Relaxed surfaces of Hf4B6Bi2Na (P-3m1)

Miller indices refer to the conventional cell with roughly a = 3.2 Å, c = 20.6 Å. A slab's termination, or an adsorbate's site, needn't be the most stable one. Unless it was free, the lattice is the bulk crystal's, which may come from another functional.

A (0001) slab (6 B, 2 Bi, 4 Hf and 1 Na atoms), relaxed in r2SCAN with the first 7 atoms held:
13
Lattice="3.2225 0 0 -1.6113 2.7908 0 0 0 33.2688" pbc="T T F"
Hf 0 0 13.394
B 1.611 0.93 15.116
B 0 1.861 15.117
Hf 0 0 16.838
B 1.611 0.93 18.557
B 0 1.861 18.551
Hf 0 0 20.203
Bi 1.611 0.93 7.492
Hf 0 0 10.03
B 1.611 0.93 11.683
B 0 1.861 11.673
Bi 0 1.861 22.73
Na 0 0 25.802

A (11-20) slab (42 B, 14 Bi, 28 Hf and 7 Na atoms), relaxed in r2SCAN:
91
Lattice="5.5815 0 0 0 21.3054 0 0 0 24.6675" pbc="T T F"
Na 2.791 10.653 6.212
Bi 4.478 7.357 6.702
Bi 1.104 13.949 6.702
Hf 2.836 4.847 7.442
Hf 2.745 16.458 7.442
Hf 2.795 1.699 7.615
B 0.921 3.435 7.644
B 4.683 3.404 7.647
B 0.899 17.902 7.647
B 4.66 17.871 7.644
Hf 2.786 19.606 7.615
B 0.869 0.004 7.727
B 4.712 21.302 7.727
Na 0 10.653 8.243
Bi 1.74 7.659 8.316
Bi 3.842 13.646 8.316
Hf 5.569 5.153 9.038
Hf 0.013 16.153 9.038
B 1.866 0 9.207
B 3.715 0 9.207
Hf 0 1.753 9.185
B 1.858 3.458 9.182
B 3.721 3.465 9.189
B 1.861 17.84 9.189
B 3.723 17.848 9.182
Hf 0 19.552 9.185
Na 2.791 10.653 10.288
Bi 4.584 7.761 10.494
Bi 0.997 13.545 10.494
Hf 2.781 5.209 10.719
Hf 2.801 16.096 10.719
B 0.939 0.001 10.781
B 4.643 -0.001 10.781
Hf 2.789 1.77 10.786
B 0.929 3.545 10.753
B 4.639 3.536 10.755
B 0.942 17.769 10.755
B 4.653 17.76 10.753
Hf 2.792 19.535 10.786
B 1.85 0.001 12.334
B 3.731 -0.001 12.334
Hf 5.578 1.788 12.334
B 1.845 3.543 12.334
B 3.72 3.549 12.334
Hf 5.571 5.244 12.334
Bi 1.813 7.773 12.334
Na 0 10.653 12.334
Bi 3.768 13.533 12.334
Hf 0.011 16.061 12.334
B 1.862 17.757 12.334
B 3.737 17.762 12.334
Hf 0.003 19.517 12.334
B 0.939 0.001 13.887
B 4.643 -0.001 13.887
Hf 2.789 1.77 13.882
B 0.929 3.545 13.915
B 4.639 3.536 13.912
Hf 2.781 5.209 13.948
Hf 2.801 16.096 13.948
B 0.942 17.769 13.912
B 4.653 17.76 13.915
Hf 2.792 19.535 13.882
Bi 4.584 7.761 14.173
Bi 0.997 13.545 14.173
Na 2.791 10.653 14.38
B 1.866 0 15.46
B 3.715 0 15.46
Hf 0 1.753 15.482
B 1.858 3.458 15.485
B 3.721 3.465 15.478
B 1.861 17.84 15.478
B 3.723 17.848 15.485
Hf 0 19.552 15.482
Hf 5.569 5.153 15.629
Hf 0.013 16.153 15.629
Bi 1.74 7.659 16.351
Na 0 10.653 16.424
Bi 3.842 13.646 16.351
B 0.869 0.004 16.941
B 4.712 21.302 16.941
B 0.921 3.435 17.023
B 4.683 3.404 17.02
B 0.899 17.902 17.02
B 4.66 17.871 17.023
Hf 2.795 1.699 17.053
Hf 2.786 19.606 17.053
Hf 2.836 4.847 17.225
Hf 2.745 16.458 17.225
Bi 4.478 7.357 17.966
Bi 1.104 13.949 17.966
Na 2.791 10.653 18.456

A (0001) slab (12 B, 4 Bi, 8 Hf and 2 Na atoms), relaxed in r2SCAN:
26
Lattice="3.2225 0 0 0 5.5815 0 0 0 36.3054" pbc="T T F"
Na 0 0.005 7.699
Bi 1.611 0.94 10.548
Bi 0 3.711 10.54
Hf 1.611 2.792 13.067
Hf 0 5.58 13.061
B 1.611 0.93 14.716
B 0 1.86 14.711
B 0 3.721 14.716
B 1.611 4.651 14.71
Hf 0 0 16.43
Hf 1.611 2.79 16.43
B 1.611 0.931 18.151
B 0 1.86 18.154
B 0 3.721 18.152
B 1.611 4.651 18.154
Hf 0 0 19.875
Hf 1.611 2.791 19.875
B 1.611 0.931 21.595
B 0 1.861 21.59
B 0 3.722 21.596
B 1.611 4.651 21.589
Hf 1.611 2.792 23.245
Hf 0 5.58 23.238
Bi 0 1.851 25.757
Bi 1.611 4.661 25.766
Na 1.611 2.786 28.606

A (11-23) slab (42 B, 14 Bi, 28 Hf and 7 Na atoms), relaxed in r2SCAN with the first 39 atoms held:
91
Lattice="5.5815 0 0 2.7908 21.8468 0 0 0 27.2386" pbc="T T F"
B 0.93 1.573 11.518
B 4.651 1.567 11.516
Na 5.582 8.963 11.542
B 4.651 16.352 11.566
B 6.512 16.358 11.568
Hf 2.791 3.179 11.882
Hf 2.791 18.029 11.947
Bi 3.721 11.924 12.214
B 4.651 19.708 12.328
B 6.512 19.707 12.328
Bi 4.651 5.645 12.442
Hf 2.791 21.387 12.709
Hf 5.582 14.39 12.774
B 1.861 1.21 13.088
B 3.721 1.217 13.089
Na 2.791 8.606 13.113
B 3.721 16.002 13.139
B 7.442 15.995 13.138
Hf 5.582 2.822 13.453
Hf 5.582 17.672 13.518
Bi 6.512 11.567 13.785
B 3.721 19.351 13.899
B 7.442 19.352 13.899
Bi 1.861 5.288 14.013
Hf 2.791 14.034 14.345
Hf 5.582 21.03 14.28
B 0.93 0.86 14.66
B 4.651 0.854 14.659
Na 5.582 8.25 14.685
B 4.651 15.639 14.709
B 6.512 15.645 14.71
Hf 2.791 2.466 15.025
Hf 2.791 17.316 15.089
Bi 3.721 11.211 15.357
B 4.651 18.995 15.47
B 6.512 18.994 15.47
Bi 4.651 4.932 15.584
Hf 5.582 13.677 15.916
Hf 2.791 20.674 15.851
Bi 6.601 13.829 6.748
Na 5.858 10.926 7.362
Hf 2.745 15.864 8.01
Bi 3.647 12.993 8.364
B 4.666 17.155 8.538
Bi 4.829 5.928 8.639
B 6.473 17.191 8.56
Hf 2.782 18.833 8.865
Na 2.979 8.547 8.957
B 4.702 20.42 9.337
B 6.46 20.431 9.337
Hf 5.578 15.183 9.522
Hf 5.583 0.224 9.592
B 1.895 1.897 10.043
B 3.693 1.912 10.043
B 3.719 16.772 10.037
B 7.435 16.752 10.041
Hf 5.59 3.374 10.157
Bi 1.944 5.974 10.323
Bi 6.518 12.346 10.348
Hf 5.576 18.415 10.414
B 3.718 20.077 10.799
B 7.441 20.075 10.799
Hf 2.79 14.74 11.179
Hf 5.583 21.761 11.157
B 1.851 0.497 16.211
B 3.732 0.503 16.212
B 3.722 15.321 16.243
B 7.44 15.312 16.237
Hf 5.57 2.118 16.619
Hf 5.581 16.954 16.641
Na 2.666 8.147 16.77
B 3.72 18.631 16.998
B 7.445 18.624 16.997
Bi 6.724 10.945 17.423
Hf 5.584 20.294 17.395
Hf 2.749 13.52 17.55
B 0.939 0.104 17.749
B 4.665 0.08 17.742
Bi 1.857 4.415 17.748
B 4.669 14.94 17.733
B 6.482 14.974 17.731
Hf 2.837 1.668 18.152
Hf 2.789 16.63 18.184
B 4.701 18.296 18.464
B 6.463 18.296 18.462
Na 5.376 6.673 18.626
Hf 2.794 19.875 18.923
B 4.705 21.592 19.255
B 6.501 21.582 19.257
Bi 4.701 3.763 19.484
Hf 5.574 0.997 19.739

A (11-22) slab (42 B, 14 Bi, 28 Hf and 7 Na atoms), relaxed in r2SCAN with the first 37 atoms held:
91
Lattice="5.5815 0 0 0 21.5477 0 0 0 26.8368" pbc="T T F"
B 0.93 16.947 11.312
B 4.651 16.94 11.311
Bi 1.861 6.567 11.371
Hf 2.791 18.64 11.568
Na 0 9.569 11.825
B 0.93 20.343 11.825
B 4.651 20.343 11.825
Hf 2.791 0.498 12.083
B 0.93 2.198 12.34
B 4.651 2.191 12.339
Bi 3.721 12.571 12.279
Hf 2.791 3.825 12.586
Hf 0 15.072 12.658
B 1.861 16.699 12.904
B 3.721 16.706 12.905
Bi 4.651 6.326 12.964
Hf 0 18.4 13.161
Na 2.791 9.328 13.418
B 1.861 20.102 13.418
B 3.721 20.102 13.418
Hf 0 0.257 13.676
B 1.861 1.95 13.932
B 3.721 1.957 13.933
Bi 0.93 12.33 13.873
Hf 0 3.584 14.179
Hf 2.791 14.831 14.251
B 0.93 16.465 14.498
B 4.651 16.458 14.497
Bi 1.861 6.085 14.557
Hf 2.791 18.159 14.754
Na 0 9.087 15.012
B 0.93 19.861 15.011
B 4.651 19.861 15.012
Hf 2.791 0.016 15.269
B 0.93 1.716 15.526
B 4.651 1.709 15.525
Bi 3.721 12.089 15.466
Bi 1.025 14.05 6.684
Na 0.2 11.156 7.243
Hf 2.742 16.178 7.806
B 4.664 17.506 8.233
Bi 3.673 13.337 8.337
B 0.892 17.545 8.25
Hf 2.781 19.209 8.435
B 0.875 20.841 8.793
B 4.701 20.829 8.792
Hf 2.794 0.959 8.944
B 4.675 2.65 9.272
B 0.911 2.681 9.269
Bi 4.339 6.766 9.297
Hf 2.832 4.115 9.354
Hf 5.579 15.615 9.365
Na 3.015 10.037 9.667
B 1.853 17.226 9.762
B 3.718 17.243 9.758
Hf 5.577 18.906 10.008
Bi 0.916 12.837 10.332
B 1.86 20.596 10.273
B 3.718 20.597 10.273
Hf 0 0.751 10.512
B 1.857 2.409 10.785
B 3.72 2.415 10.79
Hf 5.567 4.092 10.956
Hf 2.789 15.299 11.043
Hf 2.793 3.357 15.794
Hf 0.014 14.564 15.881
B 1.861 16.242 16.047
B 3.725 16.247 16.052
Hf 0 17.905 16.325
Bi 4.666 5.819 16.505
B 1.863 19.607 16.564
B 3.722 19.608 16.564
Hf 0.005 21.298 16.829
B 1.863 1.414 17.079
B 3.729 1.43 17.075
Na 2.566 8.619 17.17
Hf 0.003 3.041 17.472
Bi 1.242 11.891 17.54
Hf 2.75 14.541 17.483
B 0.906 16.006 17.565
B 4.671 15.975 17.568
Hf 2.787 17.697 17.893
B 0.881 19.374 18.045
B 4.706 19.363 18.044
Hf 2.801 20.995 18.401
Bi 1.908 5.319 18.5
B 0.918 1.15 18.604
B 4.69 1.111 18.587
Hf 2.839 2.478 19.03
Na 5.381 7.5 19.594
Bi 4.557 4.606 20.152
